Relaxed structures: F-43m NdPdBi(100) on I-4 BPO4(100)

4 cells of NdPdBi(100) on 3 of BPO4(100), with [010] along [001]; the film is strained by −2.2% and −4.9% in the plane and +3.4% along its normal. The learned potential PET-MAD placed the film on the substrate, for up to three pairs of terminations. DFT then relaxed up to 6 Å on each side of the interface, with the rest of the substrate held and the rest of the film rigid, and the same atoms of each slab alone.

The interface (27 B, 28 Bi, 28 Nd, 108 O, 27 P and 28 Pd atoms), relaxed in r2SCAN+rVV10:
246
Lattice="0 6.6485 0 -12.9252 0 0 0 0 60.48" pbc="T T F"
O -10.154 2.576 7.936
O -5.845 2.576 7.936
O -1.537 2.576 7.936
O -11.999 0.884 8.541
O -7.691 0.884 8.541
O -3.383 0.884 8.541
P -10.765 1.774 8.971
P -6.456 1.774 8.971
P -2.148 1.774 8.971
B -12.838 0.277 9.429
B -8.53 0.277 9.429
B -4.221 0.277 9.429
O -9.812 0.647 9.631
O -5.503 0.647 9.631
O -1.195 0.647 9.631
O -11.369 2.471 10.237
O -7.061 2.471 10.237
O -2.752 2.471 10.237
O -12.335 5.855 10.159
O -8.027 5.855 10.159
O -3.719 5.855 10.159
O -9.739 4.144 10.648
O -5.431 4.144 10.648
O -1.123 4.144 10.648
B -10.776 3.299 11.242
B -6.468 3.299 11.242
B -2.16 3.299 11.242
P -8.637 4.974 11.285
P -4.329 4.974 11.285
P -0.021 4.974 11.285
O -11.812 4.141 11.87
O -7.503 4.141 11.87
O -3.195 4.141 11.87
O -10.15 2.506 12.317
O -5.842 2.506 12.317
O -1.534 2.506 12.317
O -9.239 5.829 12.4
O -4.93 5.829 12.4
O -0.622 5.829 12.4
O -11.888 0.816 12.816
O -7.58 0.816 12.816
O -3.272 0.816 12.816
B -8.617 0 13.443
B -4.309 0 13.443
B -0.001 0 13.443
P -10.771 1.666 13.434
P -6.462 1.666 13.434
P -2.154 1.666 13.434
O -9.658 0.819 14.06
O -5.35 0.819 14.06
O -1.041 0.819 14.06
O -12.306 5.829 14.483
O -7.997 5.829 14.483
O -3.689 5.829 14.483
O -11.39 2.505 14.554
O -7.082 2.505 14.554
O -2.773 2.505 14.554
O -9.729 4.143 14.976
O -5.421 4.143 14.976
O -1.113 4.143 14.976
B -10.771 3.324 15.595
B -6.463 3.324 15.595
B -2.154 3.324 15.595
P -8.617 4.986 15.595
P -4.308 4.986 15.595
P 0 4.986 15.595
O -11.812 4.143 16.215
O -7.504 4.143 16.215
O -3.196 4.143 16.215
O -10.152 2.505 16.637
O -5.843 2.505 16.637
O -1.535 2.505 16.637
O -9.236 5.829 16.708
O -4.928 5.829 16.708
O -0.619 5.829 16.708
O -11.884 0.819 17.13
O -7.575 0.819 17.13
O -3.267 0.819 17.13
B -8.617 0 17.75
B -4.308 0 17.75
B 0 0 17.75
P -10.771 1.662 17.75
P -6.463 1.662 17.75
P -2.154 1.662 17.75
O -9.658 0.819 18.369
O -5.35 0.819 18.369
O -1.041 0.819 18.369
O -12.306 5.829 18.791
O -7.997 5.829 18.791
O -3.689 5.829 18.791
O -11.39 2.505 18.862
O -7.082 2.505 18.862
O -2.773 2.505 18.862
O -9.729 4.143 19.284
O -5.421 4.143 19.284
O -1.113 4.143 19.284
B -10.771 3.324 19.904
B -6.463 3.324 19.904
B -2.154 3.324 19.904
P -8.617 4.986 19.904
P -4.308 4.986 19.904
P 0 4.986 19.904
O -11.812 4.143 20.523
O -7.504 4.143 20.523
O -3.196 4.143 20.523
O -10.152 2.505 20.945
O -5.843 2.505 20.945
O -1.535 2.505 20.945
O -9.236 5.829 21.016
O -4.928 5.829 21.016
O -0.619 5.829 21.016
O -11.884 0.819 21.439
O -7.575 0.819 21.439
O -3.267 0.819 21.439
B -4.307 0.01 22.031
P -10.768 1.671 22.072
P -6.469 1.662 22.058
P -2.146 1.657 22.058
B -12.917 6.64 22.071
B -8.621 6.643 22.073
O -9.658 0.817 22.683
O -5.341 0.819 22.682
O -1.037 0.813 22.686
O -3.648 5.821 23.04
O -12.313 5.833 23.145
O -8.005 5.844 23.125
O -11.362 2.536 23.184
O -7.114 2.505 23.16
O -2.765 2.503 23.174
O -5.426 4.132 23.426
O -1.109 4.147 23.651
O -9.71 4.176 23.758
B -6.455 3.341 24.149
P -4.305 4.923 24.074
B -2.154 3.318 24.226
B -10.748 3.293 24.301
P -12.903 4.98 24.28
P -8.576 5.047 24.314
O -3.233 4.127 24.8
O -7.42 4.179 24.833
O -11.809 4.112 24.895
O -5.74 2.563 25.135
O -4.982 5.777 25.188
O -10.184 2.389 25.283
O -1.605 2.509 25.295
O -0.585 5.8 25.433
O -9.07 5.925 25.458
O -3.115 0.532 25.578
B -4.414 0.196 25.828
O -7.561 1.088 25.868
O -11.775 0.628 26.033
P -2.262 1.635 26.371
P -6.34 1.859 26.378
P -10.754 1.693 26.54
B -0.014 6.616 26.518
B -8.429 0.086 26.556
O -5.197 0.838 26.717
O -1.082 0.869 27.025
O -9.558 0.906 27.186
O -3.066 2.228 27.458
O -11.367 2.655 27.498
O -6.504 2.758 27.55
Pd -7.381 5.529 28.068
Pd -0.386 5.381 28.24
Nd -5.297 3.484 29.511
Nd -8.765 0.538 29.64
Nd -2.273 0.612 29.602
Nd -11.71 3.523 29.65
Bi -5.465 0.205 29.894
Bi -8.553 3.798 29.941
Bi -11.896 0.279 29.984
Bi -2.07 3.867 29.96
Pd -6.929 2.054 31.526
Pd -0.551 2.017 31.56
Pd -10.223 5.353 31.583
Pd -3.751 5.408 31.568
Nd -11.857 0.363 33.339
Bi -8.619 0.391 33.285
Nd -5.394 0.376 33.31
Bi -2.166 0.392 33.293
Bi -11.825 3.681 33.297
Nd -8.582 3.699 33.31
Bi -5.353 3.705 33.269
Nd -2.131 3.714 33.316
Pd -10.224 2.038 35.053
Pd -3.762 2.038 35.053
Pd -6.993 5.362 35.053
Pd -0.53 5.362 35.053
Bi -11.84 0.376 36.81
Nd -8.609 0.376 36.81
Bi -5.377 0.376 36.81
Nd -2.146 0.376 36.81
Nd -11.84 3.7 36.81
Bi -8.609 3.7 36.81
Nd -5.377 3.7 36.81
Bi -2.146 3.7 36.81
Pd -6.993 2.038 38.567
Pd -0.53 2.038 38.567
Pd -10.224 5.362 38.567
Pd -3.762 5.362 38.567
Nd -11.84 0.376 40.324
Bi -8.609 0.376 40.324
Nd -5.377 0.376 40.324
Bi -2.146 0.376 40.324
Bi -11.84 3.7 40.324
Nd -8.609 3.7 40.324
Bi -5.377 3.7 40.324
Nd -2.146 3.7 40.324
Pd -10.224 2.038 42.082
Pd -3.762 2.038 42.082
Pd -6.993 5.362 42.082
Pd -0.53 5.362 42.082
Bi -11.84 0.376 43.839
Nd -8.609 0.376 43.839
Bi -5.377 0.376 43.839
Nd -2.146 0.376 43.839
Nd -11.84 3.7 43.839
Bi -8.609 3.7 43.839
Nd -5.377 3.7 43.839
Bi -2.146 3.7 43.839
Pd -6.993 2.038 45.596
Pd -0.53 2.038 45.596
Pd -10.224 5.362 45.596
Pd -3.762 5.362 45.596
Nd -11.842 0.375 47.388
Bi -8.611 0.377 47.364
Nd -5.379 0.375 47.388
Bi -2.148 0.377 47.364
Bi -11.844 3.699 47.366
Nd -8.612 3.702 47.387
Bi -5.382 3.699 47.366
Nd -2.149 3.702 47.387
Pd -10.228 2.038 49.13
Pd -3.765 2.038 49.13
Pd -6.996 5.364 49.136
Pd -0.534 5.364 49.136
Bi -11.88 0.421 50.943
Nd -8.599 0.398 50.923
Bi -5.417 0.421 50.943
Nd -2.137 0.398 50.923
Nd -11.856 3.685 50.923
Bi -8.579 3.66 50.941
Nd -5.394 3.685 50.923
Bi -2.116 3.66 50.941
Pd -10.227 5.369 52.407
Pd -3.764 5.369 52.407

The strained slab of F-43m NdPdBi(100) alone (28 Bi, 28 Nd and 28 Pd atoms), relaxed in r2SCAN+rVV10:
84
Lattice="0 6.6485 0 -12.9252 0 0 0 0 38.4" pbc="T T F"
Pd -6.843 5.39 7.251
Pd -0.381 5.39 7.251
Bi -11.646 0.455 8.643
Bi -5.183 0.455 8.643
Bi -8.502 3.676 8.643
Bi -2.04 3.676 8.643
Nd -8.486 0.436 8.728
Nd -2.023 0.436 8.728
Nd -11.663 3.695 8.728
Nd -5.2 3.695 8.727
Pd -6.842 2.065 10.46
Pd -0.38 2.065 10.46
Pd -10.074 5.39 10.453
Pd -3.612 5.39 10.453
Nd -11.696 0.396 12.18
Bi -8.464 0.408 12.188
Nd -5.233 0.396 12.18
Bi -2.002 0.408 12.188
Bi -11.683 3.722 12.188
Nd -8.452 3.735 12.18
Bi -5.22 3.722 12.188
Nd -1.989 3.735 12.18
Pd -10.073 2.065 13.927
Pd -3.611 2.065 13.927
Pd -6.842 5.389 13.927
Pd -0.38 5.389 13.927
Bi -11.689 0.403 15.684
Nd -8.458 0.403 15.684
Bi -5.226 0.403 15.684
Nd -1.995 0.403 15.684
Nd -11.689 3.727 15.684
Bi -8.458 3.727 15.684
Nd -5.226 3.727 15.684
Bi -1.995 3.727 15.684
Pd -6.842 2.065 17.441
Pd -0.38 2.065 17.441
Pd -10.073 5.389 17.441
Pd -3.611 5.389 17.441
Nd -11.689 0.403 19.198
Bi -8.458 0.403 19.198
Nd -5.226 0.403 19.198
Bi -1.995 0.403 19.198
Bi -11.689 3.727 19.198
Nd -8.458 3.727 19.198
Bi -5.226 3.727 19.198
Nd -1.995 3.727 19.198
Pd -10.073 2.065 20.955
Pd -3.611 2.065 20.955
Pd -6.842 5.389 20.955
Pd -0.38 5.389 20.955
Bi -11.689 0.403 22.712
Nd -8.458 0.403 22.712
Bi -5.226 0.403 22.712
Nd -1.995 0.403 22.712
Nd -11.689 3.727 22.712
Bi -8.458 3.727 22.712
Nd -5.226 3.727 22.712
Bi -1.995 3.727 22.712
Pd -6.842 2.065 24.47
Pd -0.38 2.065 24.47
Pd -10.073 5.389 24.47
Pd -3.611 5.389 24.47
Bi -8.46 0.405 26.238
Bi -1.997 0.405 26.238
Bi -11.693 3.727 26.24
Bi -5.231 3.727 26.24
Nd -11.691 0.402 26.262
Nd -5.228 0.402 26.262
Nd -8.461 3.73 26.261
Nd -1.998 3.73 26.261
Pd -10.077 2.065 28.003
Pd -3.614 2.065 28.003
Pd -6.845 5.392 28.01
Pd -0.383 5.392 28.01
Bi -11.729 0.448 29.816
Nd -8.448 0.426 29.797
Bi -5.266 0.448 29.816
Nd -1.986 0.426 29.797
Nd -11.705 3.712 29.797
Bi -8.428 3.687 29.815
Nd -5.243 3.712 29.797
Bi -1.965 3.687 29.815
Pd -10.076 5.397 31.281
Pd -3.613 5.397 31.281
